Relaxed surfaces of TlThCuS2Se (Cmcm)

Miller indices refer to the conventional cell with roughly a = 4.1 Å, b = 14.3 Å, c = 10.8 Å. A slab's termination, or an adsorbate's site, needn't be the most stable one. Unless it was free, the lattice is the bulk crystal's, which may come from another functional.

A (010) slab (4 Cu, 8 S, 4 Se, 4 Th and 4 Tl atoms), relaxed in r2SCAN:
24
Lattice="4.1101 0 0 0 10.8535 0 0 0 29.7009" pbc="T T F"
Tl 0 8.14 8.132
S 2.055 6.234 9.57
S 2.055 10.046 9.57
Se 0 2.713 10.222
Cu 2.055 8.14 10.86
Th 0 0.048 11.297
Th 0 5.378 11.297
Cu 2.055 2.713 11.702
Se 0 8.14 12.331
S 2.055 0.788 13.006
S 2.055 4.639 13.006
Tl 0 2.713 14.757
Tl 2.055 8.14 14.944
S 0 6.214 16.695
S 0 10.066 16.695
Se 2.055 2.713 17.37
Cu 0 8.14 17.999
Th 2.055 5.475 18.403
Th 2.055 10.805 18.403
Cu 0 2.713 18.841
Se 2.055 8.14 19.479
S 0 0.807 20.131
S 0 4.619 20.131
Tl 2.055 2.713 21.569
